Relaxed point defects in La4TeO5 (P-3m1)

Each is one defect in a periodic cell, named by the atoms that it adds and removes. Nearby atoms may have rearranged, and its site needn't be the most stable one. Unless it was free, the lattice is the bulk crystal's, which may come from another functional.

One O vacancy (La28O34Te7, charge +2), relaxed in r2SCAN:
69
Lattice="-8.0976 -7.0127 0 -10.122 3.5064 0 0 0 -13.612" pbc="T T T"
O -12.149 0.004 -13.474
La -8.097 -4.677 -12.211
La -14.077 -1.211 -12.154
La -2.106 -1.226 -12.154
La -10.132 -1.067 -12.154
La -12.161 -4.737 -12.119
La -6.117 -1.129 -12.121
La -8.045 2.359 -12.12
O -10.143 -5.871 -11.574
O -12.076 -2.4 -11.617
O -4.134 -2.367 -11.611
O -16.158 -2.341 -11.574
O -8.111 -2.303 -11.577
O -10.104 1.255 -11.608
O -6.075 1.17 -11.54
O -12.153 -4.694 -9.752
O -8.099 -4.673 -9.754
O -14.113 -1.183 -9.784
O -6.086 -1.155 -9.753
O -2.063 -1.21 -9.784
O -10.141 -1.115 -9.784
O -8.081 2.341 -9.751
La -10.111 -5.855 -9.143
La -16.194 -2.325 -9.143
La -12.13 -2.346 -9.12
La -8.113 -2.338 -9.144
La -4.062 -2.35 -9.122
La -10.126 1.185 -9.12
La -6.074 1.166 -9.056
Te -14.17 -3.49 -6.769
Te -10.148 -3.494 -6.83
Te -6.051 -3.492 -6.831
Te -12.146 -0.004 -6.776
Te -8.115 -0.01 -6.77
Te -4.035 -0.004 -6.772
Te -10.119 3.475 -6.829
La -8.096 -4.679 -4.715
La -12.137 -4.682 -4.463
La -14.174 -1.166 -4.458
La -10.123 -1.179 -4.458
La -6.083 -1.181 -4.463
La -2.019 -1.167 -4.457
La -8.104 2.349 -4.464
O -6.076 1.167 -3.85
O -4.064 -2.351 -3.836
O -12.13 -2.35 -3.835
O -10.125 1.182 -3.836
O -9.98 -5.782 -3.744
O -8.114 -2.492 -3.746
O -16.318 -2.248 -3.745
O -12.181 -4.672 -2.053
O -6.05 -1.145 -2.053
O -8.089 2.304 -2.057
O -14.093 -1.181 -2.033
O -2.072 -1.232 -2.035
O -10.154 -1.102 -2.031
La -12.102 -2.361 -1.456
La -4.088 -2.369 -1.455
La -10.126 1.215 -1.455
La -6.076 1.168 -1.453
La -10.255 -5.929 -1.349
La -16.054 -2.413 -1.349
La -8.102 -2.182 -1.35
O -8.089 -6.701 -0.263
O -9.832 -3.685 -0.28
O -6.354 -3.665 -0.273
O -14.222 -3.497 -0.026
O -8.087 -0.046 -0.022
O -4.014 0.034 -0.018

One O vacancy (La28O34Te7, charge +1, atomic moments summing to 0.4 μB), loosely relaxed in r2SCAN:
69
Lattice="-8.0976 -7.0127 0 -10.122 3.5064 0 0 0 -13.612" pbc="T T T"
O -12.147 0.003 -13.514
La -8.1 -4.678 -12.179
La -14.111 -1.199 -12.165
La -2.08 -1.204 -12.165
La -10.123 -1.102 -12.164
La -12.142 -4.73 -12.144
La -6.119 -1.148 -12.142
La -8.065 2.372 -12.144
O -12.104 -2.383 -11.598
O -4.107 -2.353 -11.593
O -10.105 1.222 -11.592
O -6.076 1.169 -11.557
O -10.137 -5.867 -11.542
O -16.166 -2.336 -11.542
O -8.109 -2.313 -11.545
O -12.151 -4.693 -9.76
O -14.126 -1.178 -9.777
O -6.085 -1.157 -9.758
O -2.052 -1.202 -9.777
O -10.136 -1.13 -9.777
O -8.086 2.344 -9.759
O -8.1 -4.675 -9.737
La -10.118 -5.857 -9.127
La -16.191 -2.329 -9.128
La -12.13 -2.347 -9.132
La -8.109 -2.337 -9.129
La -4.061 -2.346 -9.13
La -10.124 1.183 -9.129
La -6.075 1.169 -9.09
Te -14.167 -3.497 -6.79
Te -10.132 -3.503 -6.813
Te -6.067 -3.5 -6.814
Te -12.146 -0.001 -6.793
Te -8.108 -0.001 -6.791
Te -4.048 -0.009 -6.791
Te -10.12 3.494 -6.813
La -8.097 -4.678 -4.615
La -12.142 -4.68 -4.479
La -14.17 -1.169 -4.475
La -10.121 -1.175 -4.473
La -6.081 -1.175 -4.477
La -2.023 -1.167 -4.474
La -8.1 2.344 -4.479
O -6.075 1.167 -3.852
O -10.066 -5.82 -3.811
O -8.106 -2.404 -3.809
O -16.241 -2.3 -3.812
O -12.137 -2.346 -3.842
O -4.057 -2.344 -3.843
O -10.122 1.174 -3.844
O -12.17 -4.671 -2.055
O -6.055 -1.156 -2.055
O -8.096 2.313 -2.058
O -14.123 -1.167 -2.044
O -2.043 -1.21 -2.045
O -10.147 -1.137 -2.042
La -12.124 -2.355 -1.455
La -4.068 -2.35 -1.457
La -10.119 1.19 -1.457
La -6.075 1.167 -1.454
La -10.183 -5.885 -1.405
La -16.127 -2.37 -1.406
La -8.098 -2.269 -1.401
O -8.08 -6.82 -0.13
O -9.949 -3.63 -0.144
O -6.258 -3.601 -0.145
O -14.229 -3.486 -0.018
O -8.088 -0.062 -0.013
O -4.003 0.036 -0.009

One Te vacancy (La28O35Te6, charge +2), relaxed in r2SCAN:
69
Lattice="-8.0976 -7.0127 0 -10.122 3.5064 0 0 0 -13.612" pbc="T T T"
O -14.121 -3.512 -13.61
O -10.145 -3.45 -13.603
O -12.186 -0.039 -13.605
O -10.119 3.506 -13.61
La -8.096 -4.675 -12.192
La -12.188 -4.645 -12.188
La -10.129 -1.217 -12.188
La -6.078 -1.165 -12.154
La -2.027 -1.163 -12.192
La -14.131 -1.142 -12.189
La -8.104 2.341 -12.19
O -10.143 -5.828 -11.59
O -16.174 -2.324 -11.588
O -10.126 1.146 -11.589
O -8.087 -2.365 -11.534
O -12.15 -2.334 -11.506
O -4.03 -2.307 -11.535
O -6.106 1.179 -11.534
O -12.153 -4.677 -9.759
O -8.098 -4.736 -9.754
O -14.175 -1.156 -9.759
O -10.117 -1.171 -9.758
O -1.974 -1.133 -9.754
O -6.076 -1.165 -9.738
O -8.157 2.37 -9.75
La -10.176 -5.813 -9.227
La -16.144 -2.305 -9.227
La -10.127 1.111 -9.229
La -8.089 -2.352 -9.133
La -12.149 -2.337 -9.117
La -4.042 -2.317 -9.133
La -6.093 1.171 -9.133
Te -10.085 -3.577 -6.804
Te -6.126 -3.572 -6.808
Te -14.252 -3.501 -6.811
Te -3.972 -0.001 -6.806
Te -12.099 0.077 -6.804
Te -8.132 0.078 -6.808
La -12.129 -4.671 -4.494
La -14.18 -1.18 -4.495
La -6.073 -1.164 -4.502
La -10.134 -1.143 -4.491
La -8.101 -4.61 -4.392
La -2.075 -1.193 -4.395
La -8.045 2.316 -4.395
O -10.067 -5.872 -3.871
O -16.251 -2.363 -3.871
O -12.146 -2.333 -3.893
O -8.105 -2.328 -3.861
O -4.047 -2.339 -3.863
O -10.12 1.239 -3.869
O -6.07 1.175 -3.862
O -12.117 -4.68 -2.098
O -14.195 -1.188 -2.098
O -6.074 -1.166 -2.107
O -10.133 -1.133 -2.095
O -8.101 -4.646 -2.03
O -2.047 -1.178 -2.032
O -8.076 2.331 -2.034
La -12.148 -2.335 -1.475
La -10.128 -5.842 -1.432
La -4.089 -2.359 -1.435
La -16.193 -2.332 -1.432
La -8.099 -2.284 -1.434
La -6.031 1.15 -1.434
La -10.118 1.172 -1.431
O -6.039 -3.474 -0.018
O -8.092 -0.039 -0.023
O -4.092 0.024 -0.024

One Te vacancy (La28O35Te6, charge +1, atomic moments summing to 0.3 μB), loosely relaxed in r2SCAN:
69
Lattice="-8.0976 -7.0127 0 -10.122 3.5064 0 0 0 -13.612" pbc="T T T"
O -14.128 -3.505 -13.604
O -10.147 -3.462 -13.599
O -12.173 -0.034 -13.6
La -12.169 -4.654 -12.177
La -8.105 -4.672 -12.183
La -14.148 -1.155 -12.177
La -10.13 -1.192 -12.177
La -6.077 -1.164 -12.167
La -2.022 -1.169 -12.182
La -8.099 2.346 -12.183
O -10.13 -5.84 -11.575
O -16.193 -2.328 -11.576
O -10.12 1.167 -11.573
O -12.148 -2.333 -11.515
O -8.096 -2.347 -11.546
O -4.039 -2.321 -11.546
O -6.088 1.178 -11.545
O -12.135 -4.68 -9.756
O -8.103 -4.696 -9.767
O -14.187 -1.169 -9.757
O -6.076 -1.164 -9.755
O -1.999 -1.154 -9.762
O -10.121 -1.149 -9.758
O -8.121 2.358 -9.763
La -10.132 -5.837 -9.178
La -16.191 -2.327 -9.178
La -10.122 1.164 -9.176
La -12.147 -2.332 -9.12
La -8.099 -2.333 -9.137
La -4.052 -2.333 -9.137
La -6.074 1.173 -9.135
Te -10.106 -3.558 -6.801
Te -6.109 -3.556 -6.804
Te -14.238 -3.494 -6.799
Te -3.984 -0.008 -6.804
Te -12.115 0.06 -6.799
Te -8.114 0.06 -6.802
La -12.149 -4.672 -4.492
La -14.17 -1.165 -4.49
La -10.123 -1.166 -4.489
La -6.075 -1.167 -4.502
La -8.101 -4.666 -4.446
La -2.03 -1.17 -4.444
La -8.092 2.339 -4.445
O -10.103 -5.857 -3.861
O -8.1 -2.352 -3.866
O -16.222 -2.343 -3.861
O -12.147 -2.335 -3.875
O -4.035 -2.326 -3.866
O -10.119 1.197 -3.857
O -6.089 1.181 -3.868
O -12.135 -4.678 -2.086
O -14.185 -1.174 -2.084
O -10.125 -1.152 -2.084
O -6.075 -1.166 -2.104
O -8.105 -4.667 -2.048
O -2.028 -1.172 -2.046
O -8.092 2.343 -2.049
La -12.147 -2.336 -1.459
La -10.13 -5.847 -1.441
La -16.197 -2.327 -1.441
La -8.095 -2.308 -1.447
La -4.073 -2.345 -1.447
La -10.113 1.169 -1.44
La -6.052 1.158 -1.448
O -8.097 -7.012 0
O -6.049 -3.474 -0.023
O -8.087 -0.031 -0.028
O -4.087 0.015 -0.028

One Te vacancy (La28O35Te6, charge -1, atomic moments summing to 0.4 μB), loosely relaxed in r2SCAN:
69
Lattice="-8.0976 -7.0127 0 -10.122 3.5064 0 0 0 -13.612" pbc="T T T"
La -8.121 -4.647 -12.165
La -14.17 -1.16 -12.175
La -6.067 -1.156 -12.18
La -2.023 -1.177 -12.182
La -8.092 2.35 -12.194
La -12.128 -4.653 -12.15
La -10.128 -1.177 -12.142
O -10.124 -5.879 -11.582
O -16.185 -2.335 -11.594
O -12.179 -2.317 -11.571
O -8.073 -2.3 -11.583
O -4.056 -2.335 -11.58
O -10.116 1.206 -11.583
O -6.083 1.163 -11.592
O -12.249 -4.721 -9.761
O -7.997 -4.703 -9.779
O -14.165 -1.159 -9.783
O -6.067 -1.178 -9.782
O -2.053 -1.167 -9.784
O -10.117 -1.022 -9.758
O -8.083 2.342 -9.784
La -10.114 -5.772 -9.18
La -8.176 -2.367 -9.155
La -16.186 -2.347 -9.172
La -10.146 1.248 -9.159
La -12.08 -2.365 -9.148
La -4.06 -2.345 -9.147
La -6.095 1.143 -9.144
Te -10.125 -3.563 -6.774
Te -14.211 -3.493 -6.803
Te -6.114 -3.55 -6.798
Te -12.121 0.041 -6.804
Te -8.134 0.039 -6.793
Te -3.969 0.003 -6.813
La -12.171 -4.682 -4.471
La -8.093 -4.734 -4.456
La -10.118 -1.205 -4.471
La -6.068 -1.172 -4.488
La -14.163 -1.148 -4.478
La -1.97 -1.144 -4.452
La -8.142 2.367 -4.447
O -10.162 -5.83 -3.833
O -16.159 -2.312 -3.832
O -12.159 -2.34 -3.847
O -8.086 -2.346 -3.845
O -4.043 -2.326 -3.844
O -10.124 1.11 -3.827
O -6.092 1.163 -3.839
O -12.162 -4.668 -2.056
O -8.102 -4.688 -2.066
O -10.121 -1.189 -2.059
O -6.076 -1.166 -2.07
O -2.011 -1.169 -2.053
O -14.161 -1.147 -2.05
O -8.106 2.351 -2.056
La -10.131 -5.84 -1.429
La -16.191 -2.322 -1.423
La -12.151 -2.337 -1.432
La -8.094 -2.344 -1.442
La -4.052 -2.321 -1.445
La -10.119 1.152 -1.422
La -6.074 1.169 -1.433
O -8.095 -7.004 -0.018
O -14.167 -3.494 -0.023
O -10.13 -3.511 -0.015
O -6.096 -3.495 -0.032
O -12.129 -0.005 -0.01
O -8.101 0.014 -0.046
O -4.041 -0.002 -0.035

One La vacancy (La27O35Te7, charge -3), loosely relaxed in r2SCAN:
69
Lattice="-8.0976 -7.0127 0 -10.122 3.5064 0 0 0 -13.612" pbc="T T T"
O -10.389 -3.38 -13.493
O -5.836 -3.335 -13.489
O -12.144 0.001 -13.55
O -10.093 3.211 -13.493
La -8.098 -4.676 -12.309
La -12.124 -4.64 -12.204
La -10.176 -1.223 -12.18
La -6.061 -1.207 -12.206
La -1.949 -1.187 -12.181
La -14.193 -1.095 -12.182
La -8.139 2.339 -12.203
O -10.092 -5.826 -11.627
O -8.1 -2.375 -11.624
O -16.225 -2.319 -11.627
O -6.072 1.169 -11.626
O -12.218 -2.326 -11.503
O -4.004 -2.279 -11.506
O -10.094 1.105 -11.502
O -12.144 -4.694 -9.805
O -8.1 -4.678 -9.806
O -10.13 -1.221 -9.777
O -6.094 -1.161 -9.809
O -14.215 -1.135 -9.782
O -1.977 -1.147 -9.779
O -8.08 2.351 -9.804
La -10.093 -5.834 -9.153
La -8.103 -2.372 -9.153
La -16.223 -2.315 -9.154
La -6.072 1.166 -9.198
La -12.162 -2.347 -9.125
La -4.056 -2.322 -9.127
La -10.109 1.165 -9.124
Te -14.194 -3.525 -6.857
Te -8.072 -0.013 -6.851
Te -4.052 0.024 -6.852
Te -8.097 -6.99 -6.841
Te -10.102 -3.52 -6.844
Te -6.091 -3.521 -6.836
Te -12.155 -0.003 -6.842
La -12.133 -4.667 -4.504
La -14.213 -1.159 -4.507
La -10.109 -1.21 -4.508
La -6.077 -1.19 -4.507
La -1.994 -1.137 -4.509
La -8.11 2.343 -4.502
O -12.177 -2.327 -3.873
O -4.028 -2.318 -3.872
O -10.118 1.137 -3.872
O -6.072 1.164 -3.863
O -10.44 -6.015 -3.756
O -15.885 -2.531 -3.754
O -8.088 -1.981 -3.757
O -12.189 -4.633 -2.043
O -10.187 -1.207 -2.05
O -6.019 -1.155 -2.043
O -1.963 -1.207 -2.048
O -14.172 -1.094 -2.044
O -8.112 2.275 -2.041
La -10.189 -5.881 -1.497
La -16.129 -2.382 -1.495
La -12.195 -2.33 -1.457
La -8.095 -2.264 -1.496
La -4.02 -2.296 -1.455
La -10.106 1.12 -1.453
La -6.07 1.166 -1.471
O -8.097 -4.678 -1.276
O -14.228 -3.463 -0.076
O -8.109 -0.077 -0.074
O -3.985 0.032 -0.082

One interstitial O atom (La28O36Te7, charge -2), relaxed in r2SCAN:
71
Lattice="-8.0976 -7.0127 0 -10.122 3.5064 0 0 0 -13.612" pbc="T T T"
O -8.097 -7.01 -13.519
La -12.217 -4.644 -12.173
La -10.114 -1.247 -12.174
La -6.075 -1.169 -12.178
La -14.112 -1.124 -12.174
La -8.108 -4.799 -12.075
La -1.912 -1.11 -12.075
La -8.205 2.41 -12.076
O -10.108 1.04 -11.655
O -10.242 -5.791 -11.648
O -16.092 -2.261 -11.648
O -8.085 -2.342 -11.613
O -4.05 -2.323 -11.62
O -6.084 1.159 -11.618
O -12.149 -2.337 -11.541
O -10.122 3.505 -10.342
O -12.127 -4.662 -9.767
O -14.174 -1.195 -9.767
O -10.146 -1.156 -9.769
O -6.073 -1.17 -9.776
O -8.113 -4.447 -9.715
O -2.219 -1.291 -9.718
O -7.895 2.231 -9.719
La -9.986 -5.925 -9.197
La -16.338 -2.416 -9.199
La -10.12 1.329 -9.2
La -4.116 -2.411 -9.123
La -12.152 -2.337 -9.12
La -8.13 -2.243 -9.122
La -5.979 1.146 -9.123
Te -14.203 -3.503 -6.795
Te -10.12 -3.535 -6.796
Te -6.117 -3.534 -6.777
Te -12.125 0.018 -6.795
Te -4.004 -0.016 -6.777
Te -8.098 0.051 -6.774
Te -10.118 3.505 -6.723
La -12.156 -4.677 -4.493
La -14.164 -1.157 -4.495
La -10.113 -1.181 -4.494
La -6.07 -1.169 -4.484
La -8.104 -4.68 -4.443
La -2.014 -1.175 -4.442
La -8.098 2.345 -4.442
O -12.147 -2.338 -3.876
O -10.137 -5.845 -3.832
O -8.09 -2.354 -3.847
O -16.185 -2.326 -3.833
O -4.035 -2.326 -3.846
O -10.113 1.152 -3.831
O -6.087 1.172 -3.846
O -12.159 -4.682 -2.099
O -14.171 -1.154 -2.102
O -10.11 -1.181 -2.102
O -6.071 -1.17 -2.102
O -8.105 -4.704 -2.036
O -1.996 -1.163 -2.032
O -8.119 2.355 -2.033
La -12.148 -2.336 -1.456
La -10.171 -5.825 -1.419
La -16.152 -2.305 -1.419
La -8.077 -2.344 -1.419
La -4.049 -2.319 -1.419
La -10.113 1.111 -1.417
La -6.085 1.156 -1.419
O -14.121 -3.459 -0.074
O -10.184 -3.486 -0.07
O -6.026 -3.467 -0.105
O -12.134 -0.073 -0.077
O -8.087 -0.072 -0.107
O -4.111 0.023 -0.108

One interstitial La atom (La29O35Te7, charge +3), loosely relaxed in r2SCAN:
71
Lattice="-8.0976 -7.0127 0 -10.122 3.5064 0 0 0 -13.612" pbc="T T T"
O -6.264 -3.296 -13.591
O -4.137 -0.273 -13.594
O -7.813 0.06 -13.601
O -14.024 -3.649 -13.456
O -10.075 -3.303 -13.454
O -12.342 -0.06 -13.448
La -8.137 -4.149 -12.336
La -2.46 -1.464 -12.337
La -7.629 2.106 -12.335
La -12.043 -4.612 -12.122
La -14.174 -1.294 -12.121
La -6.074 -1.169 -12.127
La -10.239 -1.11 -12.121
O -10.07 -5.862 -11.723
O -16.241 -2.375 -11.718
O -10.12 1.227 -11.731
O -12.151 -2.34 -11.459
O -4.192 -2.491 -11.439
O -8.161 -2.135 -11.438
La -0.003 0.001 -11.427
O -5.87 1.122 -11.439
O -8.096 -4.737 -9.866
O -1.967 -1.134 -9.868
O -8.154 2.366 -9.864
O -12.083 -4.67 -9.709
O -14.199 -1.228 -9.708
O -6.075 -1.169 -9.657
O -10.166 -1.115 -9.71
La -10.172 -5.802 -9.024
La -16.136 -2.318 -9.023
La -12.149 -2.341 -9.045
La -8.101 -2.318 -9.049
La -4.067 -2.349 -9.048
La -10.131 1.107 -9.024
La -6.056 1.158 -9.049
Te -14.16 -3.526 -6.761
Te -10.108 -3.49 -6.76
Te -6.083 -3.527 -6.783
Te -12.167 0 -6.766
Te -8.11 0.014 -6.781
Te -4.023 0 -6.78
Te -0.008 0 -6.806
La -6.073 -1.171 -4.577
La -12.102 -4.672 -4.473
La -8.115 -4.67 -4.471
La -14.189 -1.21 -4.474
La -2.015 -1.189 -4.471
La -10.15 -1.132 -4.472
La -8.084 2.352 -4.472
O -4.049 -2.392 -3.892
O -8.143 -2.307 -3.892
O -6.025 1.191 -3.892
O -10.094 -5.889 -3.817
O -16.244 -2.336 -3.817
O -12.147 -2.339 -3.813
O -10.094 1.211 -3.817
O -6.072 -1.173 -2.214
O -12.057 -4.689 -1.99
O -8.136 -4.629 -2.004
O -14.226 -1.24 -1.989
O -2.043 -1.227 -2.003
O -10.158 -1.086 -1.989
O -8.04 2.349 -2.006
La -4.149 -2.39 -1.549
La -8.092 -2.224 -1.549
La -5.978 1.104 -1.548
La -10.075 -5.912 -1.441
La -16.275 -2.344 -1.44
La -12.146 -2.34 -1.443
La -10.084 1.241 -1.44
O -8.098 -7.011 -0.118

One interstitial La atom (La29O35Te7, charge +2, atomic moments summing to 0.5 μB), relaxed in r2SCAN:
71
Lattice="-8.0976 -7.0127 0 -10.122 3.5064 0 0 0 -13.612" pbc="T T T"
O -6.276 -3.287 -13.609
O -4.131 -0.28 -13.608
O -14.004 -3.651 -13.447
O -10.085 -3.296 -13.444
O -12.342 -0.07 -13.437
La -8.14 -4.131 -12.316
La -2.47 -1.476 -12.312
La -7.607 2.101 -12.315
La -12.018 -4.611 -12.11
La -14.177 -1.314 -12.113
La -6.074 -1.169 -12.136
La -10.251 -1.091 -12.111
O -10.056 -5.875 -11.767
O -16.254 -2.377 -11.795
O -10.113 1.241 -11.777
La -18.215 -3.504 -11.453
O -4.227 -2.52 -11.464
O -8.169 -2.089 -11.462
O -5.826 1.104 -11.461
O -12.148 -2.34 -11.446
O -8.091 -4.603 -9.903
O -2.083 -1.21 -9.902
O -8.034 2.313 -9.903
O -12.034 -4.678 -9.714
O -14.232 -1.268 -9.717
O -6.075 -1.169 -9.672
O -10.182 -1.067 -9.716
La -4.092 -2.385 -9.064
La -8.12 -2.282 -9.062
La -6.016 1.157 -9.062
La -10.084 -5.854 -9.011
La -16.224 -2.369 -9.008
La -12.149 -2.339 -9.047
La -10.137 1.206 -9.012
Te -14.168 -3.522 -6.76
Te -10.108 -3.496 -6.762
Te -6.094 -3.534 -6.776
Te -12.167 0.008 -6.761
Te -8.113 0.029 -6.779
Te -4.017 -0.009 -6.778
Te -8.098 -7.01 -6.716
La -6.072 -1.168 -4.571
La -12.104 -4.674 -4.465
La -8.121 -4.672 -4.456
La -14.19 -1.209 -4.461
La -2.015 -1.191 -4.458
La -10.148 -1.135 -4.465
La -8.085 2.357 -4.459
O -4.061 -2.399 -3.876
O -8.143 -2.297 -3.878
O -6.019 1.189 -3.878
O -10.108 -5.89 -3.803
O -16.24 -2.325 -3.8
O -12.147 -2.34 -3.803
O -10.089 1.199 -3.803
O -6.072 -1.17 -2.206
O -12.058 -4.687 -1.984
O -8.148 -4.618 -2.004
O -14.223 -1.242 -1.975
O -2.05 -1.244 -2.008
O -10.161 -1.09 -1.981
O -8.025 2.353 -2.006
La -4.153 -2.395 -1.532
La -8.095 -2.218 -1.534
La -5.973 1.107 -1.534
La -10.075 -5.928 -1.426
La -16.29 -2.34 -1.421
La -12.146 -2.343 -1.429
La -10.076 1.249 -1.425
O -0.008 -0.003 -0.208
O -7.805 0.067 -0.003

O in place of one La atom (La27O36Te7, charge +1), loosely relaxed in r2SCAN:
70
Lattice="-8.0976 -7.0127 0 -10.122 3.5064 0 0 0 -13.612" pbc="T T T"
O -4.001 0.04 -13.559
O -10.404 -3.446 -13.472
O -5.771 -3.329 -13.518
O -12.184 0.021 -13.495
O -10.117 3.294 -13.47
La -8.12 -4.727 -12.337
La -10.221 -1.223 -12.252
La -5.975 -1.138 -12.256
La -12.111 -4.662 -12.182
La -1.983 -1.155 -12.196
La -14.18 -1.06 -12.199
La -8.118 2.31 -12.201
O -8.085 -2.353 -11.746
O -10.087 -5.829 -11.567
O -16.201 -2.327 -11.626
O -12.227 -2.313 -11.491
O -3.992 -2.269 -11.461
O -10.111 1.091 -11.529
O -6.059 1.204 -11.535
O -8.085 -4.667 -9.776
O -10.133 -1.245 -9.794
O -6.058 -1.15 -9.814
O -8.135 2.326 -9.756
O -12.104 -4.655 -9.713
O -14.205 -1.117 -9.739
O -1.978 -1.138 -9.741
La -8.046 -2.316 -9.438
La -16.192 -2.336 -9.27
La -10.106 -5.835 -9.181
La -12.193 -2.324 -9.193
La -4.026 -2.281 -9.155
La -10.147 1.121 -9.221
La -6.066 1.179 -9.186
Te -7.999 -6.906 -6.764
O -9.358 -5.404 -6.815
Te -14.223 -3.533 -6.83
Te -12.179 -0.089 -6.788
Te -8.224 -0.119 -6.812
Te -4.107 -0.013 -6.833
Te -6.301 -3.603 -6.74
Te -9.122 -3.348 -6.599
La -12.118 -4.707 -4.424
La -14.18 -1.209 -4.383
La -6.064 -1.149 -4.365
La -2.036 -1.149 -4.414
La -8.082 2.353 -4.323
La -10.133 -1.12 -4.239
O -4.037 -2.347 -3.855
O -10.367 -5.989 -3.776
O -12.132 -2.363 -3.836
O -10.128 1.185 -3.783
O -6.054 1.196 -3.822
O -15.917 -2.504 -3.708
O -8.09 -1.927 -3.656
O -12.151 -4.665 -2.047
O -1.974 -1.173 -2.005
O -14.139 -1.126 -2.016
O -5.982 -1.129 -1.978
O -8.111 2.314 -1.975
O -10.177 -1.166 -1.875
La -10.136 -5.841 -1.488
La -12.201 -2.386 -1.39
La -16.128 -2.343 -1.429
La -3.995 -2.324 -1.425
La -8.038 -2.239 -1.387
La -10.109 1.188 -1.351
La -6.056 1.203 -1.393
O -8.077 -4.634 -1.255
O -14.17 -3.504 -0.065
O -8.023 0.045 -0.014

O in place of one La atom (La27O36Te7, charge +3), loosely relaxed in r2SCAN:
70
Lattice="-8.0976 -7.0127 0 -10.122 3.5064 0 0 0 -13.612" pbc="T T T"
O -14.235 -3.514 -13.573
O -12.095 -0.04 -13.528
La -14.158 -1.199 -12.26
La -2.028 -1.189 -12.251
La -12.165 -4.711 -12.222
La -8.105 -4.683 -12.22
La -6.06 -1.154 -12.155
La -10.163 -1.146 -12.19
La -8.042 2.352 -12.202
O -10.15 -5.873 -11.589
O -12.152 -2.38 -11.586
O -16.183 -2.343 -11.572
O -8.098 -2.296 -11.566
O -4.029 -2.342 -11.609
O -10.097 1.21 -11.609
O -6.078 1.169 -11.528
O -12.139 -4.704 -9.779
O -8.116 -4.669 -9.786
O -14.157 -1.19 -9.819
O -10.148 -1.151 -9.784
O -6.048 -1.21 -9.753
O -1.989 -1.189 -9.796
O -8.122 2.352 -9.749
La -10.151 -5.86 -9.273
La -16.172 -2.331 -9.262
La -12.178 -2.368 -9.227
La -3.998 -2.37 -9.24
La -8.1 -2.324 -9.223
La -10.108 1.14 -9.22
La -6.072 1.153 -9.123
Te -14.226 -3.507 -6.853
Te -12.088 -0.067 -6.836
Te -3.981 -0.144 -6.832
Te -8.116 0.001 -6.798
Te -10.083 -3.668 -6.742
Te -6.131 -3.611 -6.736
Te -8.108 -5.639 -6.414
La -12.191 -4.723 -4.408
La -14.139 -1.22 -4.407
La -10.132 -1.187 -4.407
La -6.041 -1.202 -4.401
La -2.06 -1.216 -4.387
La -8.077 2.31 -4.41
O -10.517 -6.093 -3.765
O -15.825 -2.565 -3.768
O -12.089 -2.333 -3.839
O -4.068 -2.345 -3.83
O -10.132 1.147 -3.849
O -6.106 1.11 -3.841
O -8.146 -3.988 -3.73
O -8.087 -2.499 -3.705
O -8.113 -4.491 -2.353
O -6.089 -1.175 -2.061
O -12.204 -4.628 -1.997
O -2.024 -1.247 -1.966
O -14.114 -1.139 -1.963
O -10.087 -1.147 -2.049
O -8.119 2.278 -2.005
La -10.185 -5.874 -1.502
La -16.155 -2.371 -1.505
La -12.106 -2.333 -1.426
La -4.08 -2.341 -1.414
La -10.114 1.163 -1.43
La -6.084 1.152 -1.42
La -8.088 -2.241 -1.232
O -8.107 -6.763 -0.144
O -10.023 -3.501 -0.034
O -6.176 -3.506 -0.031
O -8.053 -0.037 -0.001
O -4.063 0.024 -0.017

O in place of one La atom (La27O36Te7, charge -1), loosely relaxed in r2SCAN:
70
Lattice="-8.0976 -7.0127 0 -10.122 3.5064 0 0 0 -13.612" pbc="T T T"
O -8.098 -0.044 -13.59
O -10.352 -3.408 -13.473
O -5.879 -3.368 -13.452
O -12.128 0.015 -13.503
O -10.086 3.222 -13.483
La -8.087 -4.692 -12.296
La -12.119 -4.675 -12.175
La -10.155 -1.208 -12.183
La -6.078 -1.201 -12.2
La -1.945 -1.197 -12.171
La -14.212 -1.1 -12.187
La -8.123 2.309 -12.169
O -10.095 -5.853 -11.587
O -16.202 -2.353 -11.588
O -8.109 -2.379 -11.608
O -6.056 1.161 -11.554
O -12.226 -2.325 -11.521
O -4.006 -2.284 -11.507
O -10.095 1.106 -11.452
O -12.109 -4.677 -9.76
O -8.078 -4.715 -9.847
O -10.142 -1.227 -9.757
O -6.098 -1.182 -9.78
O -14.227 -1.128 -9.761
O -1.983 -1.156 -9.748
O -8.081 2.332 -9.747
La -10.082 -5.857 -9.168
La -16.208 -2.358 -9.179
La -8.103 -2.377 -9.214
La -12.183 -2.312 -9.198
La -4.044 -2.286 -9.185
La -6.057 1.156 -9.16
La -10.111 1.143 -9.104
O -8.105 -3.859 -7.21
Te -18.163 -3.47 -6.814
Te -14.014 -3.533 -6.804
Te -8.113 -0.087 -6.823
Te -12.323 -0.015 -6.802
Te -4.059 -0.018 -6.83
Te -10.104 -3.535 -6.742
Te -6.11 -3.539 -6.733
La -2.014 -1.137 -4.454
La -12.147 -4.728 -4.353
La -10.119 -1.165 -4.384
La -6.086 -1.163 -4.388
La -8.108 2.341 -4.447
La -14.177 -1.217 -4.341
O -12.151 -2.355 -3.791
O -4.05 -2.344 -3.819
O -10.129 1.154 -3.839
O -6.08 1.163 -3.795
O -10.41 -6.019 -3.701
O -15.892 -2.539 -3.703
O -8.107 -2.032 -3.732
O -12.184 -4.658 -1.966
O -10.175 -1.202 -1.978
O -6.043 -1.17 -1.978
O -1.98 -1.216 -2.006
O -8.123 2.261 -2.017
O -14.165 -1.126 -1.944
La -8.102 -2.314 -1.455
La -10.17 -5.896 -1.433
La -16.158 -2.418 -1.433
La -12.178 -2.356 -1.367
La -4.022 -2.299 -1.405
La -10.115 1.134 -1.412
La -6.089 1.166 -1.385
O -8.095 -4.697 -1.284
O -14.234 -3.535 -0.031
O -4.009 0.011 -0.019
